Relaxed structures: amorphous Hf51Zr29Lu12Ti8 oxide

A learned potential made each cell by melting and quenching, and DFT then relaxed it at 0 K.

A cell of the glass, with its volume free (Hf17Lu4O66Ti3Zr10), relaxed in r2SCAN+rVV10:
100
Lattice="10.6694 0 0 0 10.6694 0 0 0 10.6694" pbc="T T T"
O 5.516 8.387 0.123
O 2.278 1.989 0.165
Zr 2.335 10.522 0.309
Zr 2.181 7.197 0.542
O 10.46 4.986 0.658
Hf 4.256 2.188 1.045
Hf 1.512 3.865 0.982
Hf 6.127 6.582 1.048
O 8.112 6.922 1.183
O 10.654 2.575 1.284
O 0.114 7.437 1.439
O 8.248 4.127 1.642
O 6.229 10.362 1.581
O 4.117 6.897 1.758
O 2.236 8.844 1.786
O 1.995 5.647 1.89
O 3.557 0.482 2.045
O 3.153 3.494 2.139
Lu 4.419 9.049 2.118
Hf 9.45 5.834 2.17
O 5.687 4.917 2.318
O 9.35 9.755 2.395
Lu 10.034 1.177 2.659
O 7.939 1.441 2.73
O 5.325 2.196 2.792
O 6.293 8.058 2.812
Hf 7.003 3.235 2.951
Hf 3.682 5.304 3.102
Hf 0.428 8.75 3.089
Hf 7.466 10.024 3.084
O 1.07 0.058 3.279
O 9.841 7.161 3.793
O 9.666 4.653 3.996
O 3.85 9.627 4.139
Hf 4.315 0.923 4.163
O 1.994 4.858 4.389
O 1.674 7.585 4.367
O 6.28 0.243 4.482
O 4.35 6.728 4.478
Ti 6.198 7.481 4.615
O 10.033 1.825 4.708
O 2.572 1.756 4.795
O 7.235 3.287 4.91
O 6.92 5.917 4.863
Hf 0.392 5.981 4.919
O 7.61 8.786 4.88
O 10.364 9.515 4.995
O 4.284 3.938 5.059
Zr 0.944 0.502 5.325
Zr 3.246 8.254 5.539
Hf 9.176 3.341 5.708
Zr 2.31 3.526 5.917
Hf 5.896 4.607 6.042
O 5.319 8.399 6.042
O 4.626 0.62 6.226
O 0.134 4.424 6.328
Zr 9.233 8.487 6.334
O 1.966 9.745 6.383
Hf 6.311 10.12 6.425
O 0.035 6.966 6.684
O 0.928 1.963 6.83
O 8.294 10.26 6.811
O 7.8 4.55 7.063
O 2.352 5.154 7.312
O 7.701 7.413 7.281
O 8.68 2.174 7.367
O 5.578 3.213 7.594
O 5.13 5.812 7.56
O 3.125 7.841 7.552
O 3.098 2.839 7.804
O 10.229 9.338 8.062
Lu 4.4 1.215 8.23
O 6.627 0.863 8.258
Hf 0.545 5.535 8.258
Ti 7.236 2.827 8.366
Ti 7.708 5.967 8.398
Zr 1.63 9.077 8.368
O 5.427 9.483 8.381
Hf 8.901 0.384 8.596
O 2.321 0.333 8.814
Zr 1.265 2.279 8.823
Hf 3.915 4.543 8.754
Hf 4.743 7.62 8.838
O 10.392 3.777 8.923
O 9.349 6.319 9.042
O 1.061 7.179 9.408
O 7.672 4.204 9.523
O 10.391 1.294 9.55
O 1.97 4.305 9.721
O 6.418 6.448 9.68
O 3.704 6.219 9.923
O 8.22 9.644 9.904
O 7.902 1.763 10.018
O 3.134 8.789 9.991
O 4.747 3.339 10.144
Zr 6.3 10.209 10.206
Lu 9.71 8.104 10.325
O 4.533 0.609 10.351
O 0.677 9.594 10.444
Zr 9.208 3.304 10.571

A cell of the glass, with its volume free (Hf18Lu4O68Ti3Zr10), relaxed in r2SCAN+rVV10:
103
Lattice="10.8269 0 0 0 10.8269 0 0 0 10.8269" pbc="T T T"
O 8.584 0.387 0.106
Zr 5.086 5.014 0.078
Zr 7.172 2.318 0.22
O 0.257 6.679 0.213
Ti 4.982 8.083 0.167
Hf 10.223 4.807 0.36
O 3.336 3.877 0.472
O 4.116 10.056 0.642
O 3.828 6.621 0.676
O 5.25 1.671 0.753
Hf 9.546 7.881 0.932
Lu 1.83 10.426 0.892
O 0.37 1.422 1.339
O 6.392 4.026 1.383
Hf 1.908 7.076 1.44
O 10.501 9.637 1.491
Hf 2.003 2.764 1.621
O 8.997 5.958 1.643
O 5.934 8.025 1.587
Zr 8.704 0.094 2.065
O 8.103 2.091 2.105
O 0.685 4.515 2.056
O 6.782 10.519 2.253
Zr 4.745 0.502 2.394
O 2.788 1.005 2.369
O 2.081 8.834 2.455
O 8.505 8.505 2.624
O 0.067 7.38 2.763
O 2.627 6.323 3.158
Zr 6.916 3.432 3.267
O 2.82 3.539 3.314
Hf 6.473 8.736 3.458
Hf 0.304 9.339 3.537
O 4.659 9.664 3.484
O 10.031 0.27 3.644
O 5.328 2.05 3.647
Hf 9.171 6.602 3.693
Hf 1.375 4.973 3.989
O 5.486 4.579 4.159
O 7.943 5.033 4.154
Lu 3.325 8.131 4.288
O 0.378 3.171 4.55
O 5.303 7.277 4.481
O 7.887 2.254 4.734
O 1.863 9.833 4.713
O 7.729 7.494 4.814
Hf 9.836 1.794 4.943
Hf 4.066 3.32 4.909
O 7.078 10.06 4.897
O 10.606 5.941 4.984
O 10.049 8.679 5.131
Zr 6.422 5.899 5.458
O 2.393 4.429 5.692
O 2.118 7.072 5.762
O 2.844 1.855 5.86
O 0.543 0.952 6.028
Hf 6.876 1.031 6.031
O 4.176 9.47 6.133
O 5.273 2.245 6.233
O 8.923 0.374 6.251
Hf 8.169 8.982 6.304
Zr 2.546 10.76 6.324
O 4.788 4.885 6.497
Hf 0.221 7.402 6.47
Hf 1.213 2.944 6.625
O 9.998 3.213 6.831
O 9.134 7.249 7.12
O 6.458 7.739 7.131
O 0.986 9.427 7.163
O 7.297 4.953 7.352
Lu 2.982 5.853 7.432
O 6.677 10.284 7.432
O 7.328 2.364 7.508
Ti 5.072 8.928 7.642
Hf 10.468 0.153 7.686
Zr 5.609 3.537 7.848
O 9.074 9.538 8.113
O 1.867 4.144 8.164
O 1.166 7.025 8.237
O 1.088 1.708 8.316
Hf 8.745 3.496 8.334
O 3.791 7.756 8.341
O 3.353 10.329 8.391
O 4.135 2.248 8.733
Lu 7.799 6.645 8.739
O 9.319 1.406 8.769
Hf 1.975 8.761 8.868
O 4.174 4.714 9.082
O 9.304 5.27 9.369
Hf 7.674 10.181 9.401
O 6.489 1.016 9.573
Ti 2.753 3.253 9.554
O 5.698 9.359 9.556
O 6.643 3.802 9.683
O 0.581 10.396 9.674
Zr 4.52 0.558 9.917
O 5.984 6.672 10.112
Zr 0 1.629 10.21
O 8.296 8.349 10.295
O 0.917 3.498 10.518
O 2.536 1.508 10.605
O 9.173 3.09 10.558
O 2.202 8.463 10.77

A cell of the glass, with its volume free (Hf18Lu4O66Ti2Zr10), relaxed in r2SCAN+rVV10:
100
Lattice="10.8016 0 0 0 10.8016 0 0 0 10.8016" pbc="T T T"
O 7.516 5.684 0.386
O 5.195 10.59 0.379
Hf 8.406 1.798 0.583
Hf 0.37 4.52 0.695
O 10.209 0.876 1.027
O 4.381 3.435 0.971
O 5.017 5.762 0.991
O 9.482 3.421 1.158
O 8.261 8.051 1.252
O 0.868 9.633 1.329
Hf 9.499 9.653 1.363
O 2.05 5.761 1.502
O 4.1 8.211 1.528
O 1.431 3.138 1.647
O 6.957 3.121 1.612
O 7.971 0.15 1.749
Hf 6.174 7.442 1.688
Hf 1.323 1.203 1.77
Zr 2.134 7.971 1.813
Ti 3.625 4.986 1.898
O 3.531 1.207 1.988
O 10.107 5.645 2.024
Hf 8.259 4.77 2.135
Lu 4.614 10.12 2.43
Zr 4.943 2.461 2.901
O 6.879 6.094 3.029
O 6.358 8.984 3.019
O 2.684 9.637 3.304
O 5.973 0.852 3.438
O 3.464 3.784 3.363
O 4.224 6.281 3.435
O 9.467 9.44 3.438
O 1.221 7.342 3.601
O 1.332 1.314 3.783
Hf 7.603 10.518 3.808
O 8.669 4.286 4.021
Lu 0.047 5.247 3.978
O 5.983 3.856 4.305
O 8.579 1.487 4.544
Ti 5.711 5.698 4.513
O 3.795 1.581 4.792
O 0.219 3.287 4.835
O 9.72 6.728 4.818
Hf 2.263 3.12 4.948
Hf 10.583 8.551 4.935
O 1.968 5.165 5.018
Zr 2.903 6.937 5.027
Zr 2.203 10.696 4.98
Hf 7.626 3.106 5.298
O 0.094 10.509 5.527
O 4.394 8.334 5.569
O 7.104 9.923 5.638
O 6.963 6.721 5.721
O 1.766 8.652 5.686
Zr 10.363 1.658 5.833
O 4.579 5.744 5.935
O 1.672 1.616 6.399
Zr 6.182 8.433 6.494
O 3.455 3.499 6.586
Hf 8.837 6.383 6.588
O 3.46 10.548 6.62
O 6.191 2.441 6.69
O 8.475 4.232 6.712
O 9.454 8.379 6.655
Zr 4.303 1.589 6.893
O 8.71 1.199 7.152
O 2.647 6.75 7.256
O 10.649 5.784 7.426
O 10.638 2.902 7.496
Hf 3.024 8.804 7.486
Hf 3.783 5.075 7.755
O 4.856 8.17 8.085
Lu 9.223 10.059 8.107
O 5.64 0.349 8.205
O 1.129 8.566 8.28
Hf 7.163 1.777 8.432
O 7.373 8.826 8.434
O 8.287 6.109 8.531
O 0.332 0.217 8.625
O 3.302 2.028 8.633
Hf 9.636 4.288 8.609
Zr 1.251 1.984 8.661
O 5.336 4.962 8.909
Hf 1.105 6.585 8.855
O 2.322 5.034 9.158
O 3.249 9.741 9.343
Zr 5.486 9.522 9.512
O 8.117 3.293 9.572
O 8.137 0.56 9.747
O 5.871 2.382 9.921
O 0.219 3.273 9.864
O 10.393 5.787 10.012
Zr 8.191 7.454 10.023
Hf 1.252 9.72 9.989
O 9.776 9.005 10.104
O 6.26 7.946 10.525
O 1.884 0.894 10.584
Lu 4.044 1.49 10.6
Hf 6.037 4.302 10.614
O 1.626 7.728 10.615

A cell of the glass, with its volume free (Hf17Lu4O66Ti3Zr10), relaxed in r2SCAN+rVV10:
100
Lattice="10.8742 0 0 0 10.8742 0 0 0 10.8742" pbc="T T T"
O 6.025 3.681 0.101
Ti 2.974 7.02 0.085
O 6.549 7.566 0.059
O 9.948 10.363 0.273
Hf 5.796 5.652 0.393
O 5.023 0.468 0.632
Zr 5.527 9.322 0.627
Zr 9.394 3.058 0.879
O 3.659 8.483 1.024
O 7.69 1.768 1.086
Hf 2.383 4.031 1.065
O 0.281 4.267 1.156
O 3.937 5.455 1.174
O 3.801 2.622 1.324
O 1.54 6.646 1.259
Hf 8.458 7.648 1.323
O 10.787 1.606 1.357
O 7.486 9.581 1.519
Zr 5.797 2.301 1.736
O 10.066 6.418 1.808
O 7.199 6.034 1.946
O 1.262 9.675 1.968
Hf 10.434 10.775 2.374
Hf 0.677 7.797 2.643
O 9.739 8.761 2.663
Hf 3.212 9.732 2.711
O 9.054 3.669 2.836
O 5.256 9.427 2.795
O 1.811 3.742 3.02
O 8.684 0.449 3.222
O 5.868 3.688 3.175
Hf 10.802 4.839 3.25
O 2.959 0.706 3.271
O 5.834 1.073 3.378
Hf 7.015 10.244 3.593
Hf 7.398 5.013 3.839
O 2.401 8.417 3.848
O 0.274 0.913 4.023
O 0.922 6.378 4.018
O 9.199 5.982 4.098
Hf 1.999 2.1 4.244
Lu 9.251 2.119 4.501
O 0.028 3.653 4.983
O 7.723 8.976 4.993
Hf 5.835 2.24 5.059
O 7.505 3.319 5.086
O 3.788 2.662 5.234
O 6.9 6.31 5.17
O 7.089 0.552 5.397
Hf 8.713 7.166 5.699
Lu 1.949 7.512 5.744
O 1.727 1.456 6.153
O 9.382 1.087 6.359
O 10.772 7.104 6.416
O 9.056 5.302 6.544
O 2.102 5.573 6.49
O 9.721 9.364 6.463
O 1.763 9.449 6.599
Ti 8.056 10.254 6.564
Zr 0.38 0.037 6.828
Zr 0.208 4.818 6.773
O 5.475 1.884 7.092
Zr 3.276 2.307 7.272
O 6.398 9.652 7.303
O 3.449 7.547 7.532
O 3.524 0.188 7.814
O 4.478 4.273 7.814
O 8.135 7.367 7.824
O 7.654 3.512 7.902
O 1.964 3.674 7.907
O 10.093 3.692 8.121
Hf 9.031 2.009 8.152
O 0.24 1.379 8.333
Hf 3.002 5.494 8.285
Lu 10.143 8.22 8.411
O 8.709 10.7 8.429
Zr 5.497 0.136 8.49
Zr 8.584 5.277 8.494
Hf 2.673 9.268 8.481
O 10.628 6.068 8.716
Lu 6.037 7.747 8.653
O 0.64 9.901 8.763
Zr 5.954 3.383 8.889
O 6.94 1.496 9.259
O 4.271 2.051 9.334
O 6.625 5.487 9.262
O 4.536 9.263 9.435
O 1.862 7.729 9.703
O 4.381 6.456 9.786
O 6.758 9.826 9.867
O 9.467 1.824 10.109
Hf 0.508 0.711 10.199
O 2.035 5.202 10.181
O 2.408 10.765 10.407
O 9.147 4.698 10.525
O 9.487 7.568 10.5
Zr 8.115 0.2 10.589
O 1.829 2.379 10.689
Hf -0.001 5.911 10.742
Ti 3.404 1.379 10.783

A cell of the glass, with its volume free (Hf17Lu4O66Ti3Zr10), relaxed in r2SCAN+rVV10:
100
Lattice="10.7395 0 0 0 10.7395 0 0 0 10.7395" pbc="T T T"
O 8.282 4.214 0.023
O 6.48 5.978 0.138
O 2.622 3.776 0.224
O 10.523 9.242 0.301
Hf 10.153 4.938 0.361
O 4.102 6.765 0.544
O 10.571 1.1 0.58
O 0.472 6.726 0.586
O 7.795 8.451 0.677
Hf 6.257 1.876 0.875
Hf 5.847 7.67 1.05
O 3.195 9.334 1.325
Hf 2.362 7.37 1.375
Hf 1.232 10.386 1.487
O 4.86 0.775 1.629
O 8.955 6.098 1.57
O 5.325 3.807 1.681
Zr 9.636 7.95 1.655
Zr 7.29 4.795 1.795
O 1.804 1.785 1.975
O 10.195 3.671 1.996
O 7.844 0.297 2.149
Hf 9.414 1.622 2.109
O 7.656 2.764 2.082
Lu 3.085 3.596 2.324
O 2.104 5.576 2.286
O 0.808 8.444 2.565
O 6.236 6.396 2.698
O 5.729 8.895 2.866
O 10.585 0.104 3.008
Zr 4.207 10.498 3.126
O 3.543 7.509 3.288
O 8.989 8.584 3.444
O 2.242 10.473 3.417
O 8.317 5.014 3.725
Hf 7.443 9.891 3.688
Ti 10.335 4.142 3.848
O 3.749 1.963 3.9
O 1.363 3.659 3.871
O 9.925 2.178 4.075
O 4.011 4.835 4.095
Zr 1.401 1.524 4.156
Hf 2.31 6.113 4.223
O 0.095 5.899 4.305
Hf 5.323 7.202 4.261
O 5.803 0.236 4.467
Hf 0.064 9.284 4.483
Zr 4.967 3.272 4.854
O 7.016 3.191 5.123
O 1.46 7.864 5.138
O 8.659 10.674 5.106
Ti 7.851 4.876 5.414
O 6.578 8.548 5.42
O 6.131 5.731 5.637
O 0.969 10.723 5.643
O 9.503 3.925 5.693
Hf 8.6 1.822 5.795
O 3.912 7.059 5.805
O 3.596 10.016 5.879
O 2.026 2.339 5.956
O 1.93 5.384 6.042
O 9.826 8.231 5.956
Hf 10.738 6.278 6.339
Zr 5.597 10.433 6.487
O 6.86 1.272 6.713
O 4.388 3.34 6.709
O 8.654 6.159 6.725
Hf 2.591 8.408 6.77
Hf 8.07 8.211 6.968
Hf 2.469 0.745 7.123
O 9.928 1.672 7.275
Zr 2.353 3.972 7.369
Zr 4.984 6.337 7.487
O 0.331 4.561 7.624
O 0.999 7.406 7.715
O 6.895 9.693 7.846
O 4.429 0.717 7.86
O 8.118 3.557 7.977
Ti 9.899 3.241 8.135
O 6.709 7.167 8.12
O 4.093 8.15 8.145
Lu 5.967 2.578 8.177
O 2.046 9.84 8.164
O 2.021 2.227 8.513
O 5.807 4.736 8.509
O 3.384 5.324 8.459
O 9.077 8.732 8.73
Lu 7.733 5.503 9.069
O 9.776 6.153 9.417
Hf 0.128 7.866 9.494
Zr 3.477 9.48 9.829
Hf 7.461 9.7 9.792
O 10.616 3.319 9.869
O 7.299 0.869 10.15
O 5.224 2.662 10.113
O 2.105 8.096 10.14
Lu 4.531 4.751 10.358
O 5.529 9.183 10.352
O 2.286 0.305 10.479
Zr 1.488 2.171 10.541

A cell of the glass, with its volume free (Hf18Lu4O68Ti3Zr10), relaxed in r2SCAN+rVV10:
103
Lattice="10.793 0 0 0 10.793 0 0 0 10.793" pbc="T T T"
O 1.003 1.56 0.046
Zr 10.569 10.452 0.231
O 6.214 9.283 0.318
O 6.808 1.56 0.431
O 3.128 10.279 0.475
O 4.173 7.669 0.629
Zr 8.171 8.24 0.639
Hf 2.273 3.046 0.84
O 3.102 4.903 0.85
O 8.627 10.406 0.915
Lu 10.499 5.777 0.961
O 4.01 1.939 1.055
O 6.719 6.651 1.157
O 8.087 3.796 1.415
O 0.596 3.929 1.408
O 1.609 6.868 1.594
O 0.924 10.22 1.826
Ti 5.641 8.285 2.035
Hf 7.881 1.914 2.094
Zr 6.51 4.879 2.051
O 9.595 7.485 2.077
Hf 2.953 0.286 2.24
O 1.91 2.044 2.604
O 7.272 8.58 2.573
Zr 3.195 5.938 2.767
O 4.72 4.576 2.921
O 4.836 9.9 2.87
O 9.693 1.956 2.996
O 9.873 5.007 3.007
Lu 0.878 8.44 3.078
O 6.338 2.418 3.23
O 4.784 7.215 3.279
Zr 0.367 3.372 3.445
Ti 9.014 6.486 3.54
O 7.842 0.384 3.676
O 2.222 4.563 3.937
O 7.374 5.463 3.855
O 2.384 9.933 3.907
O 3.964 1.237 3.954
Hf 5.903 0.389 4.136
O 2.396 7.181 4.206
O 10.345 9.529 4.417
O 10.703 6.929 4.464
Lu 4.577 3.272 4.598
Zr 9.601 0.56 4.662
O 0.519 1.722 4.807
Lu 4.006 8.584 4.852
O 8.231 7.42 5.005
Zr 2.27 0.862 5.231
O 0.092 4.27 5.337
O 5.911 9.842 5.636
Zr 1.533 5.769 5.676
O 5.756 1.577 5.818
Hf 9.883 8.098 5.936
O 5.974 4.159 5.973
Hf 7.162 5.847 6.009
O 3.127 2.435 6.225
O 5.722 7.345 6.196
O 3.615 5.36 6.341
O 3.45 10.279 6.301
O 8.808 9.907 6.402
O 9.122 1.749 6.504
O 8.409 4.294 6.483
O 0.904 10.704 6.527
O 2.761 7.794 6.634
Zr 7.134 2.691 6.938
O 0.087 6.508 6.953
Hf 10.304 3.751 7.214
Hf 7.084 8.957 7.213
O 8.394 7.291 7.36
Hf 4.916 0.456 7.462
O 1.466 4.377 7.46
Hf 3.359 3.872 7.719
Zr 4.359 6.924 7.683
Hf 2.013 9.405 7.691
Hf 10.008 0.181 7.772
O 6.977 0.296 7.826
O 10.713 8.782 7.777
O 0.378 2.03 8.081
O 5.007 2.503 8.142
O 6.35 5.794 8.191
O 5.184 8.98 8.166
O 3.093 0.191 8.569
O 9.514 4.884 8.72
Hf 10.016 7.033 8.837
O 7.436 3.037 8.869
O 3.671 5.528 9.002
Ti 1.685 1.38 9.184
O 2.958 8.149 9.156
O 7.847 8.973 9.208
O 0.816 10.464 9.183
O 9.232 0.687 9.508
O 5.29 0.413 9.611
O 2.907 2.85 9.582
Hf 7.47 4.914 9.554
Hf 7.345 0.033 9.94
O 0.8 6.27 9.876
Hf 4.376 9.359 10.162
Hf 5.197 2.412 10.294
O 8.723 6.419 10.416
Hf 2.675 6.553 10.519
O 10.148 8.536 10.502
O 5.915 4.238 10.767
